Relaxed structures: AgIn3As2Se2

One point defect at a time was put into AgIn3As2Se2: As vacancy; Ag vacancy. The perfect cell has 32 atoms. Its lattice was held, and the atoms relaxed.

AgIn3As2Se2 (P-4m2), relaxed in SG4 (VASP):
{"group": "P-4m2", "cell": {"a": 4.273, "c": 12.162}, "sites": [["Ag", "1a", 0, 0, 0], ["As", "2g", 0, 0.5, 0.3742], ["In", "1d", 0, 0, 0.5], ["In", "2f", 0.5, 0.5, 0.2491], ["Se", "2g", 0, 0.5, 0.8773]]}

AgIn3As2Se2 (P-4m2), relaxed in r2SCAN+D3(BJ)+SOC (our DFT code):
{"group": "P-4m2", "cell": {"a": 4.268, "c": 12.23}, "sites": [["Ag", "1a", 0, 0, 0], ["As", "2g", 0, 0.5, 0.375], ["In", "1d", 0, 0, 0.5], ["In", "2f", 0.5, 0.5, 0.2509], ["Se", "2g", 0, 0.5, 0.8738]]}

AgIn3As2Se2 (P-4m2), relaxed in LDA (CP2K):
{"group": "P-4m2", "cell": {"a": 4.246, "c": 12.068}, "sites": [["Ag", "1a", 0, 0, 0], ["As", "2g", 0, 0.5, 0.3739], ["In", "1d", 0, 0, 0.5], ["In", "2f", 0.5, 0.5, 0.2486], ["Se", "2g", 0, 0.5, 0.8785]]}

A neutral As vacancy in AgIn3As2Se2 (P-4m2), 32-atom cell, relaxed in r2SCAN (our DFT code):
{"group": "Imm2", "cell": {"a": 8.577, "b": 8.577, "c": 24.633}, "sites": [["Ag", "4c", 0.2442, 0, 0.2491], ["Ag", "4c", 0.2456, 0.5, 0.2533], ["As", "2a", 0, 0, 0.9379], ["As", "2b", 0, 0.5, 0.4372], ["As", "2b", 0, 0.5, 0.9375], ["As", "8e", 0.2451, 0.2447, 0.5603], ["In", "4c", 0.2314, 0, 0.4932], ["In", "4c", 0.2479, 0.5, 0.5003], ["In", "4d", 0, 0.2279, 0.383], ["In", "4d", 0, 0.2486, 0.6254], ["In", "4d", 0, 0.2505, 0.8753], ["In", "4d", 0, 0.2562, 0.1211], ["Se", "2a", 0, 0, 0.1821], ["Se", "2a", 0, 0, 0.6898], ["Se", "2b", 0, 0.5, 0.1863], ["Se", "2b", 0, 0.5, 0.6872], ["Se", "8e", 0.2445, 0.2456, 0.3156]]}

A neutral As vacancy in AgIn3As2Se2 (P-4m2), 32-atom cell, relaxed in PBEsol (our DFT code):
{"group": "Imm2", "cell": {"a": 8.553, "b": 8.553, "c": 24.309}, "sites": [["Ag", "4c", 0.2435, 0, 0.2488], ["Ag", "4c", 0.2457, 0.5, 0.2538], ["As", "2a", 0, 0, 0.9373], ["As", "2b", 0, 0.5, 0.4368], ["As", "2b", 0, 0.5, 0.9377], ["As", "8e", 0.2442, 0.2429, 0.5605], ["In", "4c", 0.2252, 0, 0.4913], ["In", "4c", 0.2479, 0.5, 0.5006], ["In", "4d", 0, 0.2264, 0.3827], ["In", "4d", 0, 0.2484, 0.6267], ["In", "4d", 0, 0.2517, 0.8744], ["In", "4d", 0, 0.2578, 0.1217], ["Se", "2a", 0, 0, 0.1834], ["Se", "2a", 0, 0, 0.6929], ["Se", "2b", 0, 0.5, 0.1889], ["Se", "2b", 0, 0.5, 0.6897], ["Se", "8e", 0.2437, 0.245, 0.3136]]}

A neutral As vacancy in AgIn3As2Se2 (P-4m2), 32-atom cell, relaxed in SG4 (VASP):
{"group": "Imm2", "cell": {"a": 8.547, "b": 8.547, "c": 24.323}, "sites": [["Ag", "4c", 0.2419, 0.5, 0.2483], ["Ag", "4c", 0.2456, 0, 0.2546], ["As", "2a", 0, 0, 0.4372], ["As", "2a", 0, 0, 0.9384], ["As", "2b", 0, 0.5, 0.9374], ["As", "8e", 0.2434, 0.2584, 0.5601], ["In", "4c", 0.2217, 0.5, 0.4902], ["In", "4c", 0.2481, 0, 0.5009], ["In", "4d", 0, 0.2406, 0.1209], ["In", "4d", 0, 0.2475, 0.8748], ["In", "4d", 0, 0.2519, 0.6267], ["In", "4d", 0, 0.2738, 0.3834], ["Se", "2a", 0, 0, 0.1888], ["Se", "2a", 0, 0, 0.6896], ["Se", "2b", 0, 0.5, 0.182], ["Se", "2b", 0, 0.5, 0.6931], ["Se", "8e", 0.2431, 0.2561, 0.3142]]}

A neutral As vacancy in AgIn3As2Se2 (P-4m2), 32-atom cell, relaxed in r2SCAN+D3(BJ)+SOC (our DFT code):
{"group": "Imm2", "cell": {"a": 8.537, "b": 8.537, "c": 24.459}, "sites": [["Ag", "4c", 0.2421, 0, 0.2485], ["Ag", "4c", 0.2451, 0.5, 0.2541], ["As", "2a", 0, 0, 0.9377], ["As", "2b", 0, 0.5, 0.4374], ["As", "2b", 0, 0.5, 0.9379], ["As", "8e", 0.2439, 0.243, 0.56], ["In", "4c", 0.2263, 0, 0.4915], ["In", "4c", 0.2481, 0.5, 0.5006], ["In", "4d", 0, 0.2262, 0.3841], ["In", "4d", 0, 0.2482, 0.6258], ["In", "4d", 0, 0.2514, 0.8752], ["In", "4d", 0, 0.2582, 0.1204], ["Se", "2a", 0, 0, 0.1809], ["Se", "2a", 0, 0, 0.691], ["Se", "2b", 0, 0.5, 0.1868], ["Se", "2b", 0, 0.5, 0.6879], ["Se", "8e", 0.243, 0.2444, 0.3157]]}

A neutral As vacancy in AgIn3As2Se2 (P-4m2), 32-atom cell, relaxed in HSE06 (our DFT code):
{"group": "Imm2", "cell": {"a": 8.573, "b": 8.573, "c": 24.719}, "sites": [["Ag", "4c", 0.2452, 0, 0.2491], ["Ag", "4c", 0.2459, 0.5, 0.2529], ["As", "2a", 0, 0, 0.938], ["As", "2b", 0, 0.5, 0.4391], ["As", "2b", 0, 0.5, 0.9374], ["As", "8e", 0.2456, 0.2437, 0.5599], ["In", "4c", 0.2315, 0, 0.4922], ["In", "4c", 0.2499, 0.5, 0.5009], ["In", "4d", 0, 0.2326, 0.3839], ["In", "4d", 0, 0.2483, 0.6245], ["In", "4d", 0, 0.2506, 0.8757], ["In", "4d", 0, 0.2564, 0.1209], ["Se", "2a", 0, 0, 0.1813], ["Se", "2a", 0, 0, 0.6882], ["Se", "2b", 0, 0.5, 0.1855], ["Se", "2b", 0, 0.5, 0.6859], ["Se", "8e", 0.2437, 0.2455, 0.3169]]}

A neutral As vacancy in AgIn3As2Se2 (P-4m2), 32-atom cell, relaxed in LDA (CP2K):
{"group": "Imm2", "cell": {"a": 8.492, "b": 8.492, "c": 24.136}, "sites": [["Ag", "4c", 0.2435, 0.5, 0.2489], ["Ag", "4c", 0.2455, 0, 0.2539], ["As", "2a", 0, 0, 0.4364], ["As", "2a", 0, 0, 0.9378], ["As", "2b", 0, 0.5, 0.9372], ["As", "8e", 0.244, 0.2576, 0.5604], ["In", "4c", 0.2233, 0.5, 0.4907], ["In", "4c", 0.2474, 0, 0.5006], ["In", "4d", 0, 0.242, 0.1216], ["In", "4d", 0, 0.2481, 0.8742], ["In", "4d", 0, 0.2516, 0.6268], ["In", "4d", 0, 0.2759, 0.3831], ["Se", "2a", 0, 0, 0.1893], ["Se", "2a", 0, 0, 0.6902], ["Se", "2b", 0, 0.5, 0.1837], ["Se", "2b", 0, 0.5, 0.6935], ["Se", "8e", 0.2431, 0.2551, 0.3133]]}

A neutral Ag vacancy in AgIn3As2Se2 (P-4m2), 32-atom cell, relaxed in r2SCAN (our DFT code):
{"group": "I-4m2", "cell": {"a": 8.577, "c": 24.633}, "sites": [["Ag", "2b", 0, 0, 0.5], ["Ag", "4f", 0, 0.5, 0.5064], ["As", "8i", 0, 0.2497, 0.1874], ["As", "8i", 0, 0.2507, 0.6865], ["In", "2c", 0, 0.5, 0.25], ["In", "2d", 0, 0.5, 0.75], ["In", "4e", 0, 0, 0.2506], ["In", "16j", 0.2442, 0.2493, 0.8763], ["Se", "8i", 0, 0.2335, 0.9399], ["Se", "8i", 0, 0.2535, 0.4374]]}

A neutral Ag vacancy in AgIn3As2Se2 (P-4m2), 32-atom cell, relaxed in PBEsol (our DFT code):
{"group": "I-4m2", "cell": {"a": 8.553, "c": 24.309}, "sites": [["Ag", "2b", 0, 0, 0.5], ["Ag", "4f", 0, 0.5, 0.5071], ["As", "8i", 0, 0.2497, 0.1867], ["As", "8i", 0, 0.2508, 0.6857], ["In", "2c", 0, 0.5, 0.25], ["In", "2d", 0, 0.5, 0.75], ["In", "4e", 0, 0, 0.2507], ["In", "16j", 0.2435, 0.2494, 0.8779], ["Se", "8i", 0, 0.2314, 0.9429], ["Se", "8i", 0, 0.2541, 0.4399]]}

A neutral Ag vacancy in AgIn3As2Se2 (P-4m2), 32-atom cell, relaxed in SG4 (VASP):
{"group": "I-4m2", "cell": {"a": 8.547, "c": 24.323}, "sites": [["Ag", "2b", 0, 0, 0.5], ["Ag", "4f", 0, 0.5, 0.5079], ["As", "8i", 0, 0.2498, 0.1867], ["As", "8i", 0, 0.2506, 0.6859], ["In", "2c", 0, 0.5, 0.25], ["In", "2d", 0, 0.5, 0.75], ["In", "4e", 0, 0, 0.2505], ["In", "16j", 0.2437, 0.2497, 0.8777], ["Se", "8i", 0, 0.2309, 0.9425], ["Se", "8i", 0, 0.2546, 0.4397]]}

A neutral Ag vacancy in AgIn3As2Se2 (P-4m2), 32-atom cell, relaxed in r2SCAN+D3(BJ)+SOC (our DFT code):
{"group": "I-4m2", "cell": {"a": 8.537, "c": 24.459}, "sites": [["Ag", "2b", 0, 0, 0.5], ["Ag", "4f", 0, 0.5, 0.5076], ["As", "8i", 0, 0.2494, 0.1874], ["As", "8i", 0, 0.2513, 0.6859], ["In", "2c", 0, 0.5, 0.25], ["In", "2d", 0, 0.5, 0.75], ["In", "4e", 0, 0, 0.2511], ["In", "16j", 0.2435, 0.2488, 0.8769], ["Se", "8i", 0, 0.2299, 0.9412], ["Se", "8i", 0, 0.2544, 0.4379]]}

A neutral Ag vacancy in AgIn3As2Se2 (P-4m2), 32-atom cell, relaxed in HSE06 (our DFT code):
{"group": "I-4m2", "cell": {"a": 8.573, "c": 24.719}, "sites": [["Ag", "2b", 0, 0, 0.5], ["Ag", "4f", 0, 0.5, 0.5057], ["As", "8i", 0, 0.2499, 0.1877], ["As", "8i", 0, 0.2504, 0.6871], ["In", "2c", 0, 0.5, 0.25], ["In", "2d", 0, 0.5, 0.75], ["In", "4e", 0, 0, 0.2503], ["In", "16j", 0.245, 0.2496, 0.8758], ["Se", "8i", 0, 0.2354, 0.9382], ["Se", "8i", 0, 0.253, 0.4362]]}

A neutral Ag vacancy in AgIn3As2Se2 (P-4m2), 32-atom cell, relaxed in LDA (CP2K):
{"group": "I-4m2", "cell": {"a": 8.492, "c": 24.136}, "sites": [["Ag", "2b", 0, 0, 0.5], ["Ag", "4f", 0, 0.5, 0.5075], ["As", "8i", 0, 0.2493, 0.1867], ["As", "8i", 0, 0.2513, 0.6853], ["In", "2c", 0, 0.5, 0.25], ["In", "2d", 0, 0.5, 0.75], ["In", "4e", 0, 0, 0.2511], ["In", "16j", 0.2431, 0.249, 0.8783], ["Se", "8i", 0, 0.229, 0.944], ["Se", "8i", 0, 0.2546, 0.4404]]}
